Relaxed crystal structures

YZrMn4 (F-43m), relaxed in r2SCAN:
{"group": "F-43m", "cell": {"a": 7.571}, "sites": [["Zr", "4a", 0, 0, 0], ["Y", "4c", 0.25, 0.25, 0.25], ["Mn", "16e", 0.6258, 0.6258, 0.6258]]}
